Relaxed structures from a DFT study of SiMe3(NMe2) adsorbed on bare GaAs(110)

They can include metastable forms and reference structures, such as a clean host or a free molecule. Learned potentials proposed many of the starting structures, and made any amorphous part.

A slab (As30C5Ga30H15NSi), relaxed in r2SCAN+rVV10 with the first 24 atoms held:
82
Lattice="11.9803 0 0 0 11.2952 0 0 0 29" pbc="T T F"
As 1.997 1.584 5
As 5.99 1.583 5.001
As 9.984 1.584 5
As 1.997 7.231 5
As 5.99 7.231 5
As 9.984 7.231 5
Ga 0 0.397 5.671
Ga 3.993 0.396 5.671
Ga 7.987 0.396 5.671
Ga 0 6.044 5.671
Ga 3.993 6.044 5.671
Ga 7.987 6.044 5.671
Ga 1.996 2.787 7.159
Ga 5.99 2.787 7.159
Ga 9.984 2.787 7.159
As 0 4.211 7.239
As 3.993 4.21 7.239
As 7.987 4.21 7.239
Ga 1.997 8.434 7.158
Ga 5.99 8.434 7.159
Ga 9.984 8.434 7.158
As 0 9.858 7.238
As 3.994 9.858 7.238
As 7.987 9.858 7.238
Ga 4.001 0.029 9.212
Ga 7.995 0.024 9.218
Ga 11.976 0.023 9.209
As 1.992 1.455 9.242
As 5.997 1.456 9.235
As 9.993 1.467 9.249
Ga 3.983 5.624 9.235
Ga 7.986 5.62 9.244
As 1.987 7.048 9.21
As 5.985 7.047 9.217
As 9.986 7.038 9.205
Ga -0.001 5.597 9.306
As 11.967 9.819 11.139
As 3.975 4.216 11.25
Ga 1.997 8.444 11.225
Ga 9.983 8.401 11.236
As 3.999 9.848 11.157
As 7.982 9.822 11.155
Ga 1.951 2.798 11.334
Ga 5.984 2.804 11.319
As 8.002 4.208 11.268
Ga 5.988 8.426 11.255
Ga 10.024 2.803 11.355
As 0.009 4.296 11.42
Ga 7.923 0.316 12.737
Ga 11.934 0.294 12.735
Ga 3.984 0.339 12.753
Ga 4.017 6.106 12.765
Ga 8.016 6.083 12.793
Ga 0.083 6.029 13.267
As 1.955 1.448 13.427
As 9.928 1.436 13.429
As 6.018 7.272 13.442
As 9.974 7.334 13.424
As 2.087 7.401 13.404
As 5.963 1.537 13.451
H 2.754 4.166 14.121
H 10.485 4.041 14.533
H 0.057 3.189 14.595
C 11.388 3.886 15.127
C 3.074 4.375 15.142
H 3.869 5.129 15.135
N 0.099 5.182 15.318
H 3.505 3.446 15.522
H 10.19 6.016 15.783
H 11.092 3.438 16.08
Si 1.676 4.958 16.233
C 11.208 6.033 16.17
H 11.559 7.064 16.168
H 2.155 7.399 16.367
H 1.233 2.662 17.083
C 2.119 6.563 17.066
H 11.189 5.655 17.198
C 1.366 3.649 17.529
H 3.121 6.45 17.491
H 1.441 6.815 17.883
H 2.249 3.6 18.172
H 0.508 3.856 18.172

A slab (As30C5Ga30H15NSi), relaxed in r2SCAN+rVV10 with the first 24 atoms held:
82
Lattice="11.9803 0 0 0 11.2952 0 0 0 29" pbc="T T F"
As 1.997 1.584 5
As 5.99 1.583 5.001
As 9.984 1.584 5
As 1.997 7.231 5
As 5.99 7.231 5
As 9.984 7.231 5
Ga 0 0.397 5.671
Ga 3.993 0.396 5.671
Ga 7.987 0.396 5.671
Ga 0 6.044 5.671
Ga 3.993 6.044 5.671
Ga 7.987 6.044 5.671
Ga 1.996 2.787 7.159
Ga 5.99 2.787 7.159
Ga 9.984 2.787 7.159
As 0 4.211 7.239
As 3.993 4.21 7.239
As 7.987 4.21 7.239
Ga 1.997 8.434 7.158
Ga 5.99 8.434 7.159
Ga 9.984 8.434 7.158
As 0 9.858 7.238
As 3.994 9.858 7.238
As 7.987 9.858 7.238
Ga 0.005 0.001 9.229
Ga 3.994 0 9.231
Ga 7.983 0.001 9.228
As 1.999 1.437 9.234
As 5.989 1.437 9.233
As 9.984 1.431 9.229
Ga 0.001 5.641 9.239
Ga 3.993 5.641 9.235
Ga 7.986 5.643 9.236
As 1.998 7.076 9.232
As 5.988 7.075 9.232
As 9.984 7.075 9.225
As 3.995 4.212 11.238
As 7.989 4.222 11.234
As 11.978 4.215 11.239
As 0.004 9.849 11.21
As 7.981 9.846 11.208
As 3.996 9.857 11.221
Ga 1.994 2.792 11.309
Ga 5.998 2.795 11.303
Ga 9.979 2.793 11.293
Ga 2.003 8.431 11.302
Ga 5.986 8.423 11.306
Ga 9.982 8.432 11.288
Ga 0.012 0.379 12.776
Ga 3.993 0.393 12.788
Ga 7.976 0.378 12.771
Ga 0.001 6.032 12.839
Ga 3.998 6.05 12.804
Ga 7.995 6.007 12.874
As 9.983 1.549 13.43
As 9.989 7.264 13.438
As 1.996 1.576 13.466
As 5.993 1.577 13.459
As 2.004 7.242 13.464
As 5.99 7.239 13.47
H 11.165 4.167 14.615
H 8.167 4.751 14.605
H 11.85 5.608 15.443
H 8.319 3.21 15.455
C 11.631 4.54 15.535
C 8.048 4.254 15.618
H 0.594 4.003 15.669
H 6.977 4.319 15.842
H 8.444 6.887 16.071
H 9.964 1.885 16.483
N 8.847 4.876 16.619
C 8.393 6.216 16.941
Si 10.444 4.28 16.977
C 10.335 2.454 17.338
H 7.349 6.192 17.276
H 11.327 2.06 17.577
H 8.996 6.648 17.738
H 9.679 2.261 18.189
H 11.288 6.257 18.243
C 11.1 5.204 18.458
H 0.07 4.762 18.764
H 10.418 5.144 19.308

The free adsorbate (C5H15NSi), relaxed in r2SCAN+rVV10:
22
C5H15NSi
Si 0.247 0.462 0.374
C -0.339 -0.154 2.047
H 0.043 -1.156 2.26
H -0.01 0.503 2.856
H -1.43 -0.203 2.091
C 2.114 0.511 0.361
H 2.466 1.268 1.067
H 2.502 0.771 -0.625
H 2.56 -0.44 0.661
C -0.437 2.181 0.107
H -0.155 2.57 -0.874
H -0.041 2.862 0.865
H -1.525 2.217 0.183
C -1.704 -0.667 -1.202
N -0.285 -0.555 -0.927
C 0.423 -1.772 -1.268
H -2.185 -1.475 -0.628
H -1.872 -0.876 -2.265
H -2.218 0.265 -0.965
H 0.081 -2.643 -0.686
H 1.493 -1.655 -1.105
H 0.273 -2.012 -2.328
